Relaxed structures from a DFT study of Sn on Si's site next to interstitial H in SiO2 (P3221)

They can include metastable forms, forms that only their symmetry keeps from distorting, and reference structures, such as a clean host or a free molecule. Many lattices were held, and may come from another functional. Learned potentials proposed many of the starting structures, and made any amorphous part.

A supercell with the defect (1 H, 48 O, 23 Si and 1 Sn atoms, charge +1), relaxed in r2SCAN:
73
Lattice="0 -8.5203 -5.416 0 8.5203 -5.416 9.8384 0 -5.416" pbc="T T T"
O 8.188 0.563 -13.805
O 8.672 3.072 -13.252
O 6.435 -1.253 -13.055
Si 9.658 -4.225 -12.673
Si 7.315 0.007 -12.563
Si 9.553 4.23 -12.569
O 8.756 -3.054 -12.013
O 6.326 1.145 -11.999
O 8.63 5.412 -11.982
O 3.326 -0.593 -11.478
O 5.669 3.643 -11.516
O 8.294 -0.516 -11.385
Si 3.826 -1.977 -10.811
Si 8.733 -1.96 -10.823
Si 6.194 2.265 -10.845
Si 8.717 6.522 -10.801
O 7.669 -6.084 -10.197
O 5.281 -1.743 -10.159
O 7.62 2.509 -10.142
O 2.705 2.769 -10.15
O 0.304 1.786 -9.677
O 5.13 1.769 -9.732
O 2.815 -2.463 -9.647
O 7.757 -2.454 -9.634
O 7.864 6.001 -9.522
Si 1.327 -2.255 -9.059
Si 3.711 2.085 -9.053
Si 8.672 -6.554 -9.024
Si 6.275 -2.302 -9.018
Si 8.638 1.98 -9.002
Si 6.405 6.264 -8.895
O 5.776 -3.743 -8.482
O 3.058 0.72 -8.509
O 0.774 -3.628 -8.417
O 8.145 0.571 -8.376
O 5.695 4.889 -8.438
O 3.858 -5.532 -7.946
O 1.326 -1.128 -7.884
O 8.726 3.12 -7.854
O 3.84 3.16 -7.857
O 6.286 -1.248 -7.771
Si 4.793 -4.368 -7.363
Si 2.122 0.151 -7.32
Si 7.23 -0.049 -7.197
Si 4.814 4.278 -7.216
O 3.748 -3.234 -6.855
O 1.145 1.279 -6.712
O 1.482 -7.338 -6.556
O 6.269 1.111 -6.633
O 3.891 5.425 -6.562
O 0.744 -4.834 -6.076
O 5.765 3.636 -6.089
O 8.163 -0.615 -6.003
O 3.061 -0.248 -6.048
O 0.65 3.696 -5.953
Sn 3.939 -1.852 -5.563
Si 6.227 2.223 -5.461
Si 1.289 -6.199 -5.424
Si 1.195 2.273 -5.424
O 0.392 6.747 -4.875
O 0.381 -1.786 -4.765
O 2.69 2.441 -4.843
O 5.56 -1.517 -4.655
O 5.176 1.686 -4.364
H 2.702 -3.784 -4.335
O 2.707 -2.808 -4.162
O 0.253 1.717 -4.239
Si 3.724 1.911 -3.722
Si 1.201 -2.31 -3.499
O 3.224 0.518 -3.062
O 0.675 -3.688 -2.906
O 1.43 -1.185 -2.398
Si 2.366 0.001 -1.791

A supercell with the defect (1 H, 48 O, 23 Si and 1 Sn atoms, charge +1), relaxed in HSE06:
73
Lattice="0 -8.5203 -5.416 0 8.5203 -5.416 9.8384 0 -5.416" pbc="T T T"
O 8.191 0.579 -13.795
O 8.686 3.083 -13.262
O 6.442 -1.244 -13.068
Si 9.662 -4.227 -12.674
Si 7.32 0.007 -12.564
Si 9.565 4.232 -12.571
O 8.766 -3.063 -12.004
O 6.331 1.135 -11.988
O 8.643 5.403 -11.974
O 3.329 -0.61 -11.484
O 5.67 3.628 -11.522
O 8.296 -0.528 -11.396
Si 3.821 -1.989 -10.809
Si 8.731 -1.965 -10.825
Si 6.186 2.256 -10.843
Si 8.715 6.516 -10.8
O 7.657 -6.081 -10.185
O 5.267 -1.749 -10.146
O 7.6 2.505 -10.126
O 2.69 2.771 -10.138
O 2.801 -2.47 -9.656
O 0.29 1.786 -9.69
O 5.111 1.765 -9.744
O 7.746 -2.455 -9.648
O 7.848 6 -9.536
Si 1.323 -2.253 -9.059
Si 3.704 2.089 -9.053
Si 8.669 -6.546 -9.025
Si 6.275 -2.297 -9.018
Si 8.633 1.986 -9.002
Si 6.399 6.269 -8.899
O 5.79 -3.734 -8.469
O 3.057 0.731 -8.498
O 0.773 -3.62 -8.41
O 8.156 0.581 -8.366
O 5.696 4.899 -8.429
O 3.868 -5.515 -7.961
O 1.338 -1.127 -7.89
O 8.729 3.129 -7.862
O 3.849 3.165 -7.866
O 6.298 -1.237 -7.784
Si 4.804 -4.366 -7.363
Si 2.125 0.149 -7.317
Si 7.241 -0.049 -7.199
Si 4.82 4.275 -7.216
O 3.771 -3.232 -6.845
O 1.149 1.267 -6.703
O 6.282 1.103 -6.624
O 3.899 5.411 -6.552
O 1.495 -7.347 -6.544
O 0.749 -4.849 -6.089
O 3.061 -0.266 -6.055
O 5.771 3.625 -6.1
O 8.168 -0.627 -6.013
O 0.664 3.688 -5.967
Sn 3.933 -1.856 -5.561
Si 6.226 2.218 -5.461
Si 1.286 -6.204 -5.424
Si 1.193 2.267 -5.425
O 0.38 6.748 -4.862
O 0.368 -1.783 -4.755
O 2.68 2.433 -4.833
O 5.537 -1.526 -4.649
O 5.165 1.687 -4.377
H 2.685 -3.777 -4.335
O 2.694 -2.803 -4.176
O 0.238 1.726 -4.249
Si 3.724 1.918 -3.72
Si 1.2 -2.3 -3.499
O 3.236 0.533 -3.046
O 0.683 -3.674 -2.899
O 1.442 -1.174 -2.409
Si 2.377 0.001 -1.788

A supercell with the defect (1 H, 48 O, 23 Si and 1 Sn atoms, charge +1), relaxed in PBEsol:
73
Lattice="0 -8.5203 -5.416 0 8.5203 -5.416 9.8384 0 -5.416" pbc="T T T"
O 8.188 0.541 -13.819
O 8.653 3.058 -13.233
O 6.416 -1.263 -13.041
Si 9.645 -4.224 -12.673
Si 7.305 0.008 -12.563
Si 9.547 4.229 -12.569
O 8.738 -3.04 -12.025
O 6.309 1.163 -12.021
O 8.619 5.427 -12
O 3.338 -0.568 -11.461
O 5.659 3.673 -11.494
O 8.285 -0.497 -11.367
Si 3.831 -1.97 -10.808
Si 8.736 -1.952 -10.818
Si 6.193 2.276 -10.847
Si 8.717 6.53 -10.801
O 7.698 -6.075 -10.216
O 5.3 -1.734 -10.167
O 7.633 2.522 -10.155
O 2.714 2.825 -10.139
O 0.327 1.775 -9.657
O 5.135 1.761 -9.725
O 2.826 -2.471 -9.635
O 7.778 -2.462 -9.61
O 7.869 5.991 -9.517
Si 1.327 -2.261 -9.057
Si 8.679 -6.562 -9.022
Si 6.28 -2.309 -9.012
Si 8.637 1.973 -9.002
Si 3.711 2.089 -9.046
Si 6.397 6.263 -8.9
O 5.779 -3.767 -8.497
O 3.039 0.709 -8.538
O 5.681 4.874 -8.462
O 0.767 -3.649 -8.434
O 8.136 0.55 -8.394
O 3.84 -5.547 -7.919
O 1.316 -1.146 -7.86
O 3.835 3.135 -7.816
O 8.706 3.107 -7.834
O 6.266 -1.262 -7.749
Si 4.784 -4.365 -7.362
Si 2.12 0.149 -7.318
Si 7.218 -0.048 -7.195
Si 4.811 4.282 -7.212
O 3.724 -3.217 -6.887
O 6.251 1.13 -6.651
O 1.134 1.285 -6.717
O 1.489 -7.323 -6.563
O 3.876 5.438 -6.577
O 0.738 -4.813 -6.059
O 5.781 3.67 -6.072
O 8.16 -0.591 -5.988
O 3.076 -0.23 -6.04
O 0.648 3.713 -5.937
Sn 3.938 -1.855 -5.569
Si 6.237 2.237 -5.462
Si 1.295 -6.185 -5.418
Si 1.199 2.279 -5.42
O 2.708 2.458 -4.854
O 0.401 6.763 -4.882
O 0.4 -1.775 -4.778
O 5.563 -1.496 -4.667
H 2.697 -3.842 -4.382
O 5.2 1.692 -4.345
O 2.718 -2.85 -4.176
O 0.269 1.709 -4.22
Si 3.73 1.908 -3.72
Si 1.216 -2.329 -3.508
O 3.226 0.498 -3.083
O 0.672 -3.717 -2.927
O 1.439 -1.209 -2.385
Si 2.37 -0.001 -1.793

A supercell with the defect (1 H, 48 O, 23 Si and 1 Sn atoms, charge +1), relaxed in RPBE:
73
Lattice="0 -8.5203 -5.416 0 8.5203 -5.416 9.8384 0 -5.416" pbc="T T T"
O 8.171 0.531 -13.839
O 8.643 3.05 -13.223
O 6.397 -1.273 -13.026
Si 9.645 -4.231 -12.663
Si 7.291 0.009 -12.567
Si 9.544 4.23 -12.57
O 8.722 -3.045 -12.027
O 6.292 1.172 -12.03
O 8.608 5.432 -12.005
O 3.326 -0.549 -11.457
O 5.664 3.69 -11.472
O 8.283 -0.484 -11.368
Si 3.821 -1.962 -10.814
Si 8.732 -1.947 -10.821
Si 6.207 2.282 -10.84
Si 8.716 6.536 -10.799
O 7.711 -6.051 -10.23
O 5.3 -1.727 -10.179
O 7.666 2.531 -10.173
O 2.744 2.766 -10.174
O 5.178 1.748 -9.691
O 0.335 1.758 -9.651
O 2.83 -2.477 -9.627
O 7.779 -2.464 -9.602
O 7.877 5.979 -9.508
Si 1.325 -2.264 -9.05
Si 8.678 -6.564 -9.026
Si 6.272 -2.311 -9.014
Si 8.655 1.966 -9.005
Si 3.727 2.061 -9.048
Si 6.399 6.255 -8.895
O 5.771 -3.776 -8.499
O 3.067 0.667 -8.543
O 5.67 4.861 -8.474
O 0.77 -3.665 -8.434
O 8.143 0.532 -8.413
O 3.84 -5.573 -7.894
O 1.302 -1.152 -7.841
O 3.812 3.121 -7.815
O 8.703 3.091 -7.819
O 6.243 -1.259 -7.742
Si 4.779 -4.375 -7.353
Si 2.12 0.149 -7.319
Si 7.215 -0.042 -7.202
Si 4.79 4.279 -7.216
O 3.699 -3.231 -6.886
O 6.247 1.148 -6.668
O 1.141 1.304 -6.73
O 1.444 -7.319 -6.597
O 3.847 5.444 -6.592
O 5.765 3.688 -6.062
O 0.745 -4.802 -6.039
O 8.162 -0.577 -5.986
O 3.077 -0.208 -6.029
O 0.66 3.735 -5.933
Sn 3.964 -1.841 -5.59
Si 6.24 2.249 -5.464
Si 1.297 -6.197 -5.423
Si 1.218 2.293 -5.421
O 2.733 2.486 -4.858
O 0.406 6.777 -4.88
O 0.406 -1.762 -4.791
O 5.587 -1.474 -4.665
H 2.719 -3.791 -4.35
O 5.22 1.68 -4.333
O 0.298 1.704 -4.213
O 2.736 -2.817 -4.148
Si 3.739 1.899 -3.718
Si 1.204 -2.322 -3.507
O 3.218 0.478 -3.1
O 0.665 -3.725 -2.945
O 1.397 -1.209 -2.367
Si 2.35 0.001 -1.8
